Relaxed point defects in SnMg2Se4 (Cmmm)

Each is one defect in a periodic cell, named by the atoms that it adds and removes. Nearby atoms may have rearranged, and its site needn't be the most stable one. Unless it was free, the lattice is the bulk crystal's, which may come from another functional.

One interstitial Ag atom (AgMg16Se32Sn8), relaxed in r2SCAN+rVV10 with the lattice free:
57
Lattice="-7.7605 0 -7.6964 0 0 -15.3927 -15.521 -10.9859 -15.3928" pbc="T T T"
Se -19.373 -8.239 -30.791
Mg -17.412 -8.232 -28.854
Se -19.373 -8.226 -26.957
Se -15.493 -8.298 -26.943
Mg -17.442 -8.254 -25.02
Mg -13.575 -8.232 -25.032
Se -13.544 -5.514 -25.02
Se -15.492 -8.303 -23.095
Se -19.373 -8.222 -23.095
Sn -11.613 -5.514 -23.095
Se -11.613 -2.789 -23.095
Mg -17.442 -8.254 -21.17
Mg -13.575 -8.232 -21.158
Se -13.544 -5.514 -21.17
Se -9.681 -5.514 -21.17
Mg -9.651 -2.796 -21.158
Sn -11.613 -5.514 -19.25
Se -11.613 -2.802 -19.261
Se -15.493 -8.298 -19.247
Se -19.373 -8.226 -19.233
Se -7.733 -2.729 -19.247
Sn -7.733 -0.021 -19.247
Mg -13.544 -8.254 -17.324
Mg -17.412 -8.232 -17.336
Se -13.526 -5.514 -17.322
Se -9.699 -5.514 -17.322
Mg -9.682 -2.773 -17.324
Mg -5.814 -2.796 -17.336
Se -5.818 -0.021 -17.317
Se -15.494 -8.303 -15.399
Sn -11.613 -5.514 -15.399
Se -11.613 -2.806 -15.399
Se -7.731 -2.725 -15.399
Sn -7.782 -0.021 -15.399
Ag -3.852 -0.021 -15.399
Mg -13.544 -8.254 -13.473
Se -13.526 -5.514 -13.476
Se -9.699 -5.514 -13.476
Mg -9.682 -2.773 -13.473
Mg -5.814 -2.796 -13.462
Se -5.818 -0.021 -13.481
Se -1.887 -0.021 -13.481
Se -7.733 -2.73 -11.551
Sn -7.733 -0.021 -11.551
Sn -11.613 -5.514 -11.547
Se -11.613 -2.802 -11.537
Se -9.681 -5.514 -9.628
Mg -9.651 -2.796 -9.64
Mg -5.783 -2.773 -9.628
Se -5.801 -0.021 -9.635
Se -1.904 -0.021 -9.635
Se -7.734 -2.725 -7.702
Sn -7.683 -0.021 -7.702
Mg -5.783 -2.773 -5.777
Se -5.801 -0.021 -5.77
Se -1.904 -0.021 -5.77
Se -1.887 -0.021 -1.924
